Relaxed structures from a DFT study of the aqueous cleavage of the Ti-O bond of Ti(OH)3-OSi(OH)3 (a cluster model of a silicate of Ti) by acid hydrolysis with H3O⁺; 3 further explicit waters, hydrolysis

They can include metastable forms and fragments. Learned potentials proposed many of the starting structures.

The reactants' complex (15 H, 11 O, 1 Si and 1 Ti atoms, charge +1, singlet), relaxed in B3LYP-D4 in a continuum of water:
28
pbc="F F F"
O -1.641 1.831 -2.433
Si -1.396 0.857 -1.143
O -1.312 1.687 0.277
O -2.704 -0.107 -1.111
O -0.013 0.002 -1.306
Ti 1.386 -0.893 -0.555
O 1.421 -0.974 1.226
O 0.2 -2.623 -0.747
O 2.786 -1.751 -1.324
O 1.132 2.88 0.585
O 2.442 0.922 -0.681
O -0.966 -0.276 2.281
O -2.039 -2.153 0.591
H -0.992 2.523 -2.63
H -0.476 2.19 0.437
H -2.634 -0.903 -0.531
H 0.605 -0.712 1.74
H 0.623 -3.459 -0.489
H 2.95 -1.81 -2.28
H -0.668 -2.568 -0.249
H 1.219 3.768 0.199
H 1.406 2.978 1.513
H 3.376 0.9 -0.415
H 2.02 1.696 -0.211
H -1.185 0.526 1.756
H -1.158 -0.062 3.207
H -1.755 -1.617 1.37
H -2.626 -2.849 0.925

The products' complex (15 H, 11 O, 1 Si and 1 Ti atoms, charge +1, singlet), relaxed in B3LYP-D4 in a continuum of water:
28
pbc="F F F"
O -1.086 1.443 -0.95
Si -1.511 1.99 0.56
O -0.17 2.665 1.168
O -2.155 0.774 1.43
O -2.606 3.201 0.503
Ti 2.184 -0.139 -0.294
O 1.818 -1.659 1.076
O 1.464 1.238 -1.712
O 3.761 -0.302 -0.676
O -0.761 -1.572 1.61
O 2.001 1.139 1.068
O -1.369 -2.214 -0.955
O 1.106 -1.431 -1.564
H -1.681 0.84 -1.421
H 0.671 2.126 1.157
H -1.643 -0.066 1.539
H 2.051 -2.564 0.81
H -1.105 -2.156 2.305
H -3.545 2.988 0.396
H 0.494 1.406 -1.542
H 0.855 -1.682 1.376
H 1.902 2.105 -1.715
H -1.088 -1.94 0.752
H 2.779 1.521 1.504
H -2.067 -1.647 -1.325
H -1.59 -3.116 -1.24
H 0.174 -1.721 -1.347
H 1.119 -1.226 -2.513
